Relaxed structures from a DFT study of an O vacancy holding one H in amorphous Ga-Zn oxide (Ga:Zn = 1:5)

They can include metastable forms and reference structures, such as a clean host or a free molecule. Learned potentials proposed many of the starting structures, and made any amorphous part.

A periodic cell (Ga12O78Zn60), relaxed in r2SCAN:
150
Lattice="12.2873 0 0 0 12.2873 0 0 0 12.2873" pbc="T T T"
Zn 11.466 5.562 0.066
O 7.234 8.533 0.137
Zn 8.483 0.654 0.18
O 9.832 6.889 0.278
O 0.988 6.198 0.419
O 5.004 10.952 0.387
O 2.447 3.461 0.616
Zn 3.707 9.712 0.607
Zn 2.034 12.09 0.63
Zn 11.287 0.774 0.829
O 3.484 1.054 1.022
O 4.105 5.98 1
O 12.235 8.836 1.048
O 9.598 1.974 1.127
Zn 8.728 5.42 1.107
Zn 9.197 10.269 1.357
O 7.689 11.563 1.397
Zn 5.505 4.672 1.507
Zn 2.211 5.085 1.542
Zn 1.444 7.664 1.501
O 10.644 11.456 1.646
O 10.533 4.702 1.691
Zn 10.697 7.784 1.758
Zn 4.754 12.155 1.827
O 7.092 5.845 1.927
O 2.973 8.634 1.894
Zn 7.281 7.867 2.007
Zn 2.777 2.448 2.327
Zn 12.063 10.323 2.299
O 1.423 11.348 2.412
O 9.05 8.699 2.494
Zn 11.687 3.265 2.631
Zn 4.201 7.145 2.56
O 5.64 8.358 2.814
O 11.781 1.286 2.931
O 4.497 3.514 2.876
Zn 8.872 2.484 2.951
O 1.222 3.707 3.003
O 5.801 0.754 3.236
O 2.398 6.279 3.201
Ga 7.358 11.988 3.227
Zn 2.46 9.933 3.273
O 7.264 3.411 3.511
O 4.126 10.921 3.482
O 11.212 7.146 3.559
Zn 10.469 12.156 3.552
Zn 10.143 5.488 3.717
Zn 1.026 0.453 3.778
O 8.758 0.7 3.773
Ga 5.73 2.517 3.866
Zn 7.024 5.359 3.895
Ga 5.335 9.622 4.049
O 2.646 1.477 4.078
O 10.264 3.526 4.066
Zn 3.568 4.886 4.065
O 11.174 10.32 4.114
Zn 0.804 6.928 4.168
Zn 9.949 8.725 4.247
O 6.98 10.464 4.226
O 5.202 5.878 4.381
O 1.486 8.821 4.536
O 8.592 6.204 4.634
Zn 3.972 0.217 4.677
Zn 1.388 3.015 4.783
Zn 0.372 10.133 5.469
O 5.171 2.088 5.638
Ga 10.559 2.657 5.635
O 4.607 8.811 5.576
O 2.808 4.076 5.672
O 0.926 12.101 5.738
O 0.462 6.08 5.868
Zn 4.986 6.87 5.982
Zn 7.609 10.239 6.043
O 10.313 0.792 6.09
O 0.016 2.756 6.105
Zn 2.625 8.427 6.072
O 9.075 8.823 6.085
Zn 8.235 6.788 6.407
O 4.252 11.627 6.431
O 7.418 12.156 6.439
O 8.947 2.93 6.612
Ga 3.868 2.928 6.672
Zn 11.25 6.34 6.826
Ga 11.795 0.078 6.92
Zn 5.694 0.562 6.939
Ga 8.651 1.065 6.947
Zn 1.894 5.341 6.921
O 3.201 6.831 7.058
O 11.518 10.545 7.078
O 6.478 6.583 7.235
O 1.878 9.791 7.213
Zn 2.402 11.777 7.168
Zn 4.707 9.92 7.259
O 2.742 1.664 7.442
Ga 10.164 9.4 7.469
O 9.61 5.774 7.617
O 6.641 9.457 7.602
Zn 0.948 2.419 7.8
O 11.285 8.013 7.988
O 4.387 3.962 8.093
Ga 9.048 4.021 8.125
Zn 5.888 5.045 8.36
O 1.222 4.238 8.474
Zn 0.526 9.313 8.532
O 12.079 0.92 8.571
O 5.501 0.871 8.834
O 8.528 1.047 8.774
Zn 6.04 7.86 8.758
Zn 3.159 7.416 8.931
O 9.408 10.27 8.884
O 4.338 9.004 8.995
Zn 7.508 10.2 9.043
O 10.421 3.323 9.091
O 7.501 4.191 9.099
Zn 3.618 1.108 9.234
O 2.458 11.793 9.211
Zn 10.356 6.923 9.344
Zn 2.973 4.101 9.463
Zn 10.294 1.485 9.6
Zn 11.962 4.301 9.684
Ga 7.016 0.629 9.832
O 8.619 7.466 9.922
O 5.88 6.352 10.013
O 1.614 8.41 9.98
Zn 2.995 10.083 9.972
O 12.034 10.484 10.123
Zn 0.762 12.231 10.11
O 3.02 5.912 10.199
Zn 7.747 5.787 10.342
O 2.841 2.417 10.43
O 11.728 6.119 10.355
Ga 10.231 10.854 10.461
O 7.236 11.21 10.541
Zn 1.297 6.617 10.802
O 10.062 0.289 11.108
Zn 7.018 3.389 11.081
O 7.162 1.551 11.385
Zn 4.59 5.809 11.419
O 11.83 3.608 11.556
Ga 8.821 8.143 11.626
Zn 0.575 9.456 11.579
Zn 1.204 2.611 11.743
O 8.517 4.508 11.662
O 9.734 9.712 11.791
O 2.262 10.445 11.801
O 0.597 0.746 11.933
O 5.37 3.927 11.914
Zn 3.993 2.565 12.07
Zn 10.025 3.352 12.164
Zn 6.717 10.385 12.233

A periodic cell (Ga12O78Zn60), relaxed in r2SCAN:
150
Lattice="12.2873 0 0 0 12.2873 0 0 0 12.2873" pbc="T T T"
Zn 11.281 5.83 0.032
O 7.228 8.671 0.07
O 9.727 7.005 0.324
Zn 11.344 0.521 0.391
Zn 8.641 0.873 0.373
O 0.867 6.155 0.372
O 2.278 3.446 0.539
O 5.055 10.934 0.48
Zn 2.152 11.964 0.631
Zn 3.857 9.592 0.719
O 4.206 6.23 0.893
O 3.495 1.065 0.96
O 10.133 1.959 1.062
Zn 8.68 5.415 1.121
O 0.062 8.775 1.121
Zn 9.262 10.37 1.335
Zn 5.384 4.769 1.437
O 7.803 11.709 1.445
Zn 1.607 7.486 1.531
O 10.501 4.716 1.551
Zn 1.472 4.777 1.648
O 10.742 11.542 1.718
Zn 10.7 7.881 1.772
Zn 4.743 12.196 1.842
O 7.038 5.921 1.871
Zn 7.343 7.972 1.915
O 3.033 8.593 2.041
Zn 2.658 2.366 2.209
Zn 12.092 10.291 2.334
Zn 11.196 2.906 2.487
Zn 4.451 7.234 2.492
O 9.063 8.815 2.482
O 1.412 11.389 2.456
O 0.809 3.355 2.834
O 4.33 3.589 2.772
O 5.767 8.594 2.758
O 5.82 0.897 3.111
O 2.016 6.095 3.061
Ga 7.351 12.139 3.235
Zn 2.46 9.957 3.307
O 4.094 11.021 3.535
O 11.11 7.128 3.564
Zn 10.329 12.065 3.616
O 11.605 1.234 3.798
Ga 5.497 2.586 3.815
O 6.979 3.611 3.78
Zn 10.117 5.46 3.775
Zn 6.886 5.567 3.84
Zn 1.053 0.374 3.928
Zn 3.454 5.036 3.894
O 8.695 0.769 4.032
O 2.646 1.481 4.011
Ga 5.338 9.74 4.069
O 11.142 10.274 4.128
O 10.205 3.554 4.241
O 5.017 6.149 4.17
Zn 0.683 6.971 4.189
Zn 9.902 8.687 4.26
O 6.922 10.68 4.324
Zn 8.433 2.689 4.511
O 1.453 8.822 4.543
Zn 1.487 3.079 4.62
O 8.52 6.271 4.555
Zn 3.954 0.268 4.792
Ga 11.085 2.265 5.27
O 2.887 4.117 5.548
O 4.58 8.858 5.54
Zn 0.332 10.102 5.492
O 5.088 1.974 5.586
O 0.444 6.114 5.889
Zn 4.932 6.908 5.947
O 0.976 12.033 5.868
Zn 7.623 10.212 6.039
O 0.277 2.842 6.079
Zn 2.599 8.429 6.069
O 9.062 8.799 6.092
O 10.389 0.877 6.361
Zn 8.188 6.82 6.356
O 8.391 2.805 6.52
O 4.331 11.626 6.513
Ga 3.866 2.936 6.63
Zn 11.182 6.214 6.78
Zn 1.898 5.307 6.853
O 7.529 11.981 6.948
Zn 5.759 0.569 7.039
O 3.185 6.822 7.01
O 6.428 6.566 7.141
O 11.504 10.468 7.098
Ga 11.84 12.269 7.066
Ga 8.709 1.086 7.154
Zn 2.467 11.699 7.241
O 1.892 9.738 7.283
Zn 4.732 9.873 7.273
O 2.831 1.641 7.453
O 9.507 5.763 7.504
Ga 10.147 9.324 7.506
O 6.657 9.412 7.605
Zn 1.038 2.384 7.79
Ga 8.95 3.95 7.903
O 4.403 4.01 8.002
O 11.278 7.936 7.989
Zn 5.931 5.038 8.324
O 1.3 4.242 8.426
O 10.518 3.308 8.53
O 12.243 0.879 8.635
Zn 0.538 9.193 8.567
Zn 6.136 7.878 8.748
Zn 7.506 10.591 8.791
O 5.635 1.062 8.907
Zn 3.165 7.383 8.895
O 9.41 10.254 8.888
O 8.681 1.227 8.972
O 4.359 8.943 8.995
O 7.539 4.199 9.082
Zn 3.727 1.104 9.239
Zn 10.354 6.831 9.299
O 2.639 11.734 9.257
Zn 3.035 4.095 9.416
Zn 11.913 4.256 9.444
Zn 10.542 1.685 9.691
O 8.667 7.461 9.902
Ga 7.142 0.797 9.95
O 5.952 6.362 9.957
O 1.596 8.296 10.015
Zn 3.097 10.004 10.04
O 12.094 10.404 10.138
Zn 0.899 12.103 10.062
O 3.059 5.889 10.164
Zn 7.823 5.771 10.281
O 2.889 2.419 10.383
O 11.67 5.961 10.361
Ga 10.283 10.841 10.415
O 7.23 11.317 10.472
Zn 1.308 6.471 10.776
O 11.687 3.008 10.978
O 10.153 0.261 11.076
Zn 7.021 3.464 11.144
Zn 4.643 5.934 11.356
O 7.288 1.65 11.555
Zn 1.191 2.502 11.551
O 8.588 4.524 11.647
Ga 8.795 8.24 11.56
Zn 0.66 9.354 11.608
O 9.794 9.752 11.803
O 0.786 0.579 11.863
O 5.333 3.974 11.887
O 2.39 10.277 11.868
Zn 3.937 2.641 12.057
Zn 10.168 3.436 12.105
Zn 6.776 10.552 12.173

A periodic cell (Ga12HO77Zn60, charge +1), relaxed in r2SCAN:
150
Lattice="12.2873 0 0 0 12.2873 0 0 0 12.2873" pbc="T T T"
O 7.258 8.674 0.113
Zn 11.335 0.528 0.39
Zn 8.645 0.899 0.36
O 0.864 6.201 0.35
O 9.729 6.947 0.372
O 2.262 3.447 0.537
O 5.054 10.932 0.489
Zn 2.139 11.977 0.643
Zn 3.841 9.604 0.734
Zn 8.354 5.588 0.816
O 4.165 6.243 0.888
O 3.49 1.075 0.952
H 10.897 4.621 0.99
O 10.139 2.041 1.067
O 0.032 8.772 1.155
Zn 5.302 4.763 1.448
Zn 9.284 10.4 1.356
O 7.815 11.725 1.439
Zn 1.608 7.501 1.536
Zn 1.454 4.79 1.617
Zn 10.699 7.851 1.821
O 10.743 11.593 1.758
Zn 4.733 12.205 1.84
O 6.961 5.979 1.923
Zn 7.339 8.06 1.991
O 3.027 8.602 2.061
Zn 2.649 2.369 2.2
Zn 12.079 10.304 2.349
Zn 11.26 2.663 2.53
Zn 4.459 7.247 2.482
O 9.083 8.833 2.501
O 1.397 11.4 2.469
O 0.748 3.37 2.812
O 4.303 3.597 2.78
O 5.738 8.631 2.777
O 1.97 6.084 3.05
O 5.819 0.916 3.093
Ga 7.34 12.151 3.225
Zn 2.443 9.964 3.316
O 4.067 11.052 3.544
O 11.047 7.059 3.604
Zn 10.312 12.029 3.689
Ga 5.484 2.595 3.811
O 6.965 3.623 3.774
O 11.588 1.207 3.876
Zn 3.42 5.054 3.894
Zn 6.852 5.566 3.88
Zn 1.056 0.359 3.959
O 8.691 0.774 4.024
O 2.616 1.509 4.003
Ga 5.311 9.778 4.087
O 10.205 3.564 4.181
Zn 10.077 5.486 4.177
O 4.985 6.162 4.168
Zn 0.655 6.965 4.189
O 11.136 10.263 4.154
Zn 9.884 8.704 4.292
O 6.913 10.696 4.322
Zn 8.412 2.676 4.481
O 1.417 8.812 4.532
Zn 1.448 3.099 4.604
O 8.432 6.313 4.661
Zn 3.93 0.297 4.797
Ga 11.043 2.293 5.316
O 2.856 4.121 5.535
O 4.556 8.88 5.548
Zn 0.336 10.101 5.53
O 5.068 1.982 5.576
O 0.376 6.058 5.858
Zn 4.891 6.925 5.94
O 0.966 12.045 5.882
Zn 7.598 10.253 6.05
O 0.253 2.87 6.081
Zn 2.583 8.446 6.051
O 9.038 8.832 6.116
O 10.366 0.882 6.372
Zn 8.126 6.919 6.448
O 8.416 2.826 6.489
O 4.317 11.644 6.512
Ga 3.84 2.944 6.615
Zn 1.861 5.309 6.832
Zn 11.171 6.27 6.825
Zn 5.739 0.585 7.05
O 3.137 6.83 6.99
O 7.511 12.009 6.955
Ga 11.828 0.001 7.073
O 11.483 10.495 7.118
Ga 8.69 1.108 7.164
O 6.36 6.603 7.169
Zn 2.458 11.712 7.249
O 1.852 9.753 7.254
Zn 4.713 9.899 7.275
O 2.822 1.641 7.45
O 9.472 5.81 7.525
Ga 10.128 9.36 7.524
O 6.638 9.429 7.612
Zn 1.036 2.387 7.781
Ga 8.934 3.98 7.881
O 4.386 4.006 7.99
O 11.273 7.969 7.981
Zn 5.884 5.058 8.316
O 1.305 4.246 8.408
O 10.499 3.331 8.489
O 12.232 0.895 8.638
Zn 0.527 9.234 8.577
Zn 6.058 7.905 8.76
Zn 7.481 10.575 8.822
O 5.63 1.059 8.924
Zn 3.127 7.403 8.865
O 9.389 10.25 8.926
O 8.676 1.248 8.981
O 4.322 8.964 8.987
O 7.508 4.205 9.055
Zn 3.72 1.106 9.242
Zn 10.366 6.868 9.299
O 2.624 11.738 9.263
Zn 3.027 4.105 9.407
Zn 11.911 4.256 9.388
Zn 10.533 1.698 9.675
Ga 7.14 0.793 9.962
O 5.947 6.38 9.965
O 8.7 7.474 9.951
O 1.591 8.332 10.012
O 3.07 5.907 10.139
Zn 3.066 10.01 10.063
Zn 0.887 12.121 10.067
Zn 7.818 5.794 10.182
O 12.078 10.425 10.156
O 11.71 5.979 10.295
O 2.892 2.432 10.38
Ga 10.266 10.854 10.442
O 7.254 11.319 10.5
Zn 1.341 6.505 10.767
O 11.695 2.963 10.89
O 10.12 0.273 11.111
Zn 6.996 3.467 11.073
Zn 4.632 5.949 11.356
Zn 1.193 2.505 11.524
O 7.285 1.673 11.553
O 8.604 4.511 11.589
Ga 8.823 8.255 11.601
Zn 0.63 9.373 11.636
O 9.846 9.741 11.844
O 0.776 0.59 11.872
O 5.338 3.994 11.888
O 2.365 10.282 11.895
Zn 3.938 2.651 12.05
Zn 10.271 3.502 12.086
Zn 11.304 5.831 12.198
Zn 6.78 10.559 12.199

A periodic cell (Ga12HO77Zn60, charge +1), relaxed in HSE06:
150
Lattice="12.2873 0 0 0 12.2873 0 0 0 12.2873" pbc="T T T"
O 7.27 8.688 0.119
O 0.861 6.201 0.348
Zn 11.324 0.525 0.376
Zn 8.636 0.906 0.376
O 9.737 6.956 0.378
O 2.254 3.441 0.541
O 5.061 10.912 0.528
Zn 2.135 11.975 0.638
Zn 3.836 9.589 0.717
Zn 8.392 5.583 0.835
O 4.199 6.26 0.889
O 3.487 1.07 0.952
H 10.866 4.632 0.986
O 10.142 2.04 1.067
O 0.039 8.773 1.16
Zn 9.279 10.401 1.349
Zn 5.315 4.772 1.446
O 7.818 11.73 1.448
Zn 1.437 4.784 1.615
Zn 1.607 7.492 1.551
Zn 10.703 7.858 1.828
O 10.743 11.588 1.75
Zn 4.728 12.209 1.847
O 6.986 5.974 1.927
Zn 7.339 8.062 1.989
O 3.033 8.597 2.059
Zn 2.657 2.369 2.2
Zn 12.08 10.31 2.349
Zn 11.252 2.667 2.541
Zn 4.467 7.255 2.491
O 9.089 8.838 2.501
O 1.403 11.392 2.471
O 0.746 3.365 2.81
O 4.308 3.597 2.778
O 5.756 8.616 2.815
O 1.959 6.08 3.047
O 5.821 0.916 3.096
Ga 7.338 12.153 3.229
Zn 2.45 9.955 3.312
O 11.043 7.058 3.608
O 4.068 11.048 3.557
Zn 10.315 12.036 3.674
Ga 5.481 2.593 3.806
O 6.962 3.613 3.773
O 11.591 1.205 3.874
Zn 3.419 5.052 3.887
Zn 6.848 5.558 3.879
Zn 1.058 0.355 3.957
O 8.689 0.771 4.023
O 2.615 1.504 4.002
Ga 5.312 9.781 4.093
O 10.203 3.555 4.187
Zn 10.072 5.483 4.173
O 4.979 6.155 4.174
Zn 0.652 6.963 4.202
O 11.138 10.267 4.153
Zn 9.89 8.713 4.288
O 6.905 10.706 4.328
Zn 8.408 2.676 4.49
O 1.418 8.812 4.539
Zn 1.447 3.088 4.602
O 8.429 6.286 4.677
Zn 3.938 0.299 4.801
Ga 11.042 2.284 5.311
O 2.854 4.116 5.526
Zn 0.335 10.104 5.531
O 5.067 1.989 5.57
O 4.554 8.886 5.552
O 0.357 6.034 5.852
Zn 4.882 6.928 5.942
O 0.964 12.042 5.883
Zn 7.597 10.254 6.05
O 0.249 2.853 6.072
Zn 2.586 8.462 6.06
O 9.044 8.837 6.117
O 10.364 0.887 6.374
O 8.418 2.826 6.498
Zn 8.128 6.909 6.452
O 4.318 11.648 6.522
Ga 3.842 2.95 6.605
Zn 1.856 5.304 6.819
Zn 11.18 6.302 6.844
O 3.123 6.833 6.987
O 7.516 12.015 6.961
Ga 11.824 -0.001 7.063
Zn 5.738 0.592 7.055
O 11.473 10.501 7.11
Ga 8.693 1.114 7.168
O 6.356 6.61 7.167
O 1.841 9.754 7.264
Zn 4.732 9.901 7.275
Zn 2.457 11.707 7.25
O 2.831 1.651 7.443
O 9.48 5.81 7.534
Ga 10.126 9.369 7.521
O 6.647 9.438 7.62
Zn 1.041 2.383 7.766
Ga 8.936 3.983 7.885
O 4.39 4.014 7.971
O 11.263 7.98 7.988
Zn 5.892 5.06 8.314
O 1.299 4.24 8.4
O 10.493 3.329 8.492
O 12.233 0.888 8.624
Zn 0.521 9.232 8.586
Zn 6.056 7.908 8.757
Zn 7.506 10.614 8.798
O 5.632 1.076 8.925
Zn 3.125 7.399 8.864
O 9.399 10.249 8.929
O 8.672 1.239 8.98
O 4.32 8.957 8.983
O 7.513 4.21 9.052
Zn 3.717 1.113 9.234
Zn 10.359 6.871 9.301
O 2.622 11.744 9.261
Zn 3.026 4.104 9.382
Zn 11.91 4.243 9.392
Zn 10.538 1.69 9.664
Ga 7.136 0.801 9.961
O 5.945 6.38 9.963
O 8.706 7.467 9.974
O 1.588 8.326 10.016
Zn 3.063 10.014 10.044
O 3.067 5.901 10.135
Zn 0.882 12.119 10.06
Zn 7.809 5.795 10.184
O 12.079 10.423 10.16
O 11.709 5.973 10.281
O 2.894 2.439 10.376
Ga 10.273 10.848 10.442
O 7.214 11.328 10.482
Zn 1.342 6.496 10.765
O 11.693 2.96 10.894
O 10.118 0.265 11.1
Zn 6.995 3.469 11.09
Zn 4.627 5.938 11.351
O 7.294 1.676 11.547
Zn 1.197 2.494 11.522
O 8.596 4.516 11.594
Ga 8.827 8.258 11.61
Zn 0.644 9.372 11.636
O 9.845 9.742 11.839
O 0.773 0.583 11.868
O 5.336 3.991 11.896
O 2.377 10.28 11.884
Zn 3.926 2.656 12.05
Zn 10.258 3.489 12.076
Zn 11.305 5.847 12.182
Zn 6.769 10.567 12.183

A periodic cell (Ga12O78Zn60), relaxed in HSE06:
150
Lattice="12.2873 0 0 0 12.2873 0 0 0 12.2873" pbc="T T T"
Zn 11.301 5.836 0.003
O 7.249 8.681 0.087
O 9.748 7.006 0.333
Zn 11.326 0.516 0.374
Zn 8.619 0.881 0.391
O 0.883 6.168 0.361
O 2.264 3.442 0.537
O 5.061 10.917 0.509
Zn 2.144 11.965 0.627
Zn 3.849 9.581 0.704
O 4.252 6.246 0.896
O 3.489 1.062 0.959
O 10.123 1.945 1.06
Zn 8.712 5.402 1.106
O 0.065 8.768 1.137
Zn 9.259 10.366 1.33
Zn 5.408 4.775 1.434
O 10.54 4.679 1.465
Zn 1.611 7.483 1.548
O 7.805 11.706 1.455
Zn 1.45 4.775 1.639
O 10.743 11.534 1.711
Zn 10.707 7.863 1.796
Zn 4.738 12.2 1.843
O 7.078 5.91 1.885
Zn 7.353 7.965 1.923
O 3.046 8.59 2.045
Zn 2.659 2.369 2.206
Zn 12.092 10.295 2.336
Zn 11.192 2.93 2.477
Zn 4.467 7.243 2.498
O 9.078 8.816 2.487
O 1.417 11.38 2.459
O 0.814 3.35 2.832
O 4.333 3.589 2.768
O 5.792 8.581 2.794
O 5.823 0.898 3.108
O 1.998 6.092 3.057
Ga 7.348 12.139 3.238
Zn 2.469 9.95 3.304
O 4.098 11.018 3.543
O 11.092 7.116 3.596
Zn 10.334 12.08 3.594
O 11.607 1.241 3.793
Ga 5.491 2.582 3.808
O 6.972 3.598 3.78
Zn 6.876 5.552 3.844
Zn 1.051 0.374 3.922
Zn 3.448 5.033 3.881
Zn 10.102 5.476 3.912
O 8.692 0.767 4.026
O 2.646 1.474 4.008
Ga 5.342 9.744 4.072
O 11.146 10.287 4.131
O 10.203 3.557 4.24
O 5.007 6.143 4.173
Zn 0.679 6.967 4.206
Zn 9.908 8.716 4.264
O 6.917 10.689 4.331
Zn 8.427 2.684 4.513
O 1.448 8.822 4.547
Zn 1.487 3.067 4.618
O 8.484 6.259 4.608
Zn 3.958 0.268 4.794
Ga 11.084 2.261 5.259
O 2.887 4.111 5.537
O 4.577 8.866 5.541
Zn 0.333 10.11 5.494
O 5.085 1.978 5.578
O 0.421 6.081 5.882
Zn 4.916 6.911 5.945
O 0.974 12.034 5.865
Zn 7.621 10.222 6.042
O 0.273 2.826 6.068
Zn 2.601 8.448 6.072
O 9.068 8.814 6.098
O 10.385 0.885 6.356
Zn 8.175 6.835 6.396
O 8.396 2.809 6.522
O 4.33 11.63 6.521
Ga 3.867 2.94 6.618
Zn 1.893 5.299 6.837
Zn 11.194 6.25 6.819
O 7.534 11.993 6.95
Zn 5.757 0.576 7.042
O 3.165 6.827 7.003
O 6.405 6.581 7.149
O 11.496 10.479 7.093
Ga 11.835 12.273 7.051
Ga 8.712 1.097 7.156
Zn 2.466 11.698 7.242
O 1.88 9.742 7.288
Zn 4.75 9.877 7.27
O 2.839 1.648 7.446
O 9.51 5.771 7.518
Ga 10.149 9.338 7.506
O 6.664 9.422 7.613
Zn 1.043 2.38 7.774
Ga 8.949 3.957 7.903
O 4.406 4.013 7.982
O 11.271 7.95 7.997
Zn 5.929 5.043 8.327
O 1.296 4.236 8.415
O 10.51 3.308 8.52
O 12.244 0.872 8.617
Zn 0.534 9.199 8.576
Zn 6.119 7.884 8.752
Zn 7.529 10.617 8.775
O 5.634 1.07 8.908
Zn 3.16 7.382 8.888
O 9.42 10.251 8.893
O 8.674 1.222 8.97
O 4.353 8.941 8.988
O 7.538 4.205 9.072
Zn 3.722 1.107 9.233
Zn 10.354 6.841 9.312
O 2.632 11.739 9.255
Zn 3.034 4.091 9.39
Zn 11.91 4.24 9.438
Zn 10.544 1.679 9.676
Ga 7.136 0.797 9.948
O 8.678 7.458 9.932
O 5.951 6.364 9.959
O 1.598 8.296 10.015
Zn 3.086 10.007 10.023
O 12.095 10.398 10.145
Zn 0.888 12.103 10.055
O 3.064 5.883 10.152
Zn 7.815 5.773 10.277
O 11.685 5.955 10.338
O 2.892 2.425 10.378
Ga 10.289 10.833 10.417
O 7.197 11.319 10.457
Zn 1.32 6.467 10.768
O 11.686 2.991 10.963
O 10.154 0.251 11.058
Zn 7.02 3.459 11.15
Zn 4.638 5.918 11.353
O 7.285 1.645 11.548
Zn 1.193 2.489 11.543
O 8.581 4.521 11.636
Ga 8.808 8.237 11.581
Zn 0.667 9.351 11.616
O 9.799 9.751 11.801
O 0.779 0.57 11.859
O 5.334 3.969 11.895
O 2.395 10.273 11.864
Zn 3.924 2.65 12.057
Zn 10.171 3.421 12.099
Zn 6.766 10.551 12.161

A periodic cell (Ga12HO77Zn60, net moment 1 μB), relaxed in r2SCAN:
150
Lattice="12.2873 0 0 0 12.2873 0 0 0 12.2873" pbc="T T T"
O 7.272 8.679 0.084
O 0.804 6.17 0.322
Zn 11.363 0.549 0.391
Zn 8.695 0.9 0.368
O 9.78 6.939 0.368
O 5.078 10.926 0.491
O 2.246 3.429 0.55
Zn 2.155 11.971 0.641
Zn 3.86 9.598 0.724
O 4.134 6.262 0.88
O 3.503 1.068 0.956
O 10.191 2.096 1.038
O 0.069 8.78 1.142
Zn 8.638 5.414 1.195
Zn 9.295 10.385 1.349
Zn 5.329 4.806 1.434
O 7.84 11.732 1.437
Zn 1.626 7.461 1.502
Zn 1.367 4.764 1.601
O 10.744 11.608 1.745
Zn 10.74 7.842 1.811
Zn 4.748 12.198 1.839
O 6.949 5.977 1.86
Zn 7.343 8.004 1.938
O 3.023 8.599 2.042
Zn 2.663 2.373 2.203
H 9.772 4.867 2.236
Zn 12.081 10.309 2.33
Zn 4.466 7.262 2.473
O 9.086 8.815 2.473
O 1.406 11.4 2.461
Zn 11.204 2.695 2.591
O 0.719 3.374 2.833
O 4.317 3.605 2.763
O 5.759 8.637 2.753
O 1.947 6.07 3.018
O 5.834 0.925 3.078
Ga 7.356 12.159 3.219
Zn 2.45 9.96 3.303
O 4.078 11.048 3.539
O 11.063 7.106 3.622
Zn 10.316 12.034 3.686
Ga 5.497 2.603 3.798
O 6.972 3.638 3.792
Zn 9.921 5.482 3.825
Zn 6.824 5.592 3.829
O 11.601 1.195 3.891
Zn 3.408 5.058 3.86
Zn 1.067 0.361 3.951
O 8.698 0.783 4.027
O 2.63 1.508 3.993
Ga 5.328 9.771 4.074
O 11.141 10.268 4.134
O 4.96 6.179 4.159
Zn 0.653 6.959 4.18
O 10.212 3.526 4.289
Zn 9.887 8.688 4.271
O 6.915 10.71 4.32
Zn 8.42 2.699 4.524
O 1.442 8.813 4.532
Zn 1.467 3.104 4.604
O 8.399 6.352 4.609
Zn 3.945 0.295 4.797
Ga 11.077 2.28 5.354
O 2.891 4.12 5.524
O 4.581 8.873 5.54
Zn 0.338 10.091 5.504
O 5.085 1.972 5.562
O 0.456 6.098 5.88
Zn 4.923 6.914 5.947
O 0.998 12.026 5.875
Zn 7.608 10.248 6.041
O 0.314 2.814 6.097
Zn 2.596 8.43 6.051
O 9.044 8.843 6.096
O 10.377 0.876 6.399
Zn 8.14 6.9 6.408
O 8.35 2.811 6.533
O 4.342 11.629 6.508
Ga 3.88 2.952 6.611
Zn 11.176 6.239 6.731
Zn 1.91 5.306 6.842
Zn 5.753 0.582 7.049
O 3.18 6.83 6.998
O 7.525 11.998 6.968
O 11.504 10.491 7.094
Ga 11.857 12.279 7.065
Ga 8.697 1.105 7.18
O 6.389 6.592 7.176
Zn 2.482 11.68 7.246
O 1.884 9.73 7.274
Zn 4.744 9.879 7.272
O 2.88 1.634 7.446
O 9.495 5.799 7.471
Ga 10.139 9.364 7.5
O 6.666 9.422 7.616
Zn 1.096 2.359 7.797
Ga 8.938 3.983 7.886
O 11.276 7.968 7.928
O 4.434 4.017 7.982
O 10.521 3.314 8.439
O 1.359 4.221 8.399
Zn 5.95 5.047 8.355
O 12.265 0.877 8.634
Zn 0.531 9.19 8.565
Zn 6.119 7.894 8.774
Zn 7.507 10.595 8.808
O 5.657 1.069 8.922
Zn 3.168 7.401 8.87
O 9.414 10.258 8.911
O 8.702 1.235 8.998
O 4.362 8.957 8.995
O 7.57 4.23 9.11
Zn 3.748 1.099 9.242
Zn 10.325 6.845 9.201
Zn 11.934 4.249 9.329
O 2.651 11.735 9.258
Zn 3.075 4.1 9.404
Zn 10.564 1.681 9.65
Ga 7.158 0.808 9.973
O 5.966 6.379 9.989
O 8.699 7.443 9.953
O 1.619 8.328 10.012
Zn 3.09 10.001 10.049
O 3.083 5.901 10.138
O 12.096 10.41 10.146
Zn 0.909 12.097 10.065
O 11.748 6.005 10.153
Zn 7.821 5.774 10.344
O 2.916 2.428 10.377
Ga 10.285 10.842 10.441
O 7.257 11.328 10.49
Zn 1.342 6.488 10.738
O 11.725 2.946 10.836
O 10.147 0.265 11.113
Zn 7.013 3.471 11.224
Zn 4.639 5.969 11.361
Zn 1.207 2.501 11.506
O 7.306 1.657 11.579
Ga 8.846 8.217 11.608
Zn 0.66 9.363 11.625
O 8.576 4.527 11.737
O 9.852 9.729 11.834
O 0.799 0.583 11.862
O 5.308 3.993 11.898
O 2.391 10.287 11.88
Zn 10.288 3.525 12.012
Zn 11.262 5.835 12.045
Zn 3.932 2.645 12.065
Zn 6.805 10.558 12.19
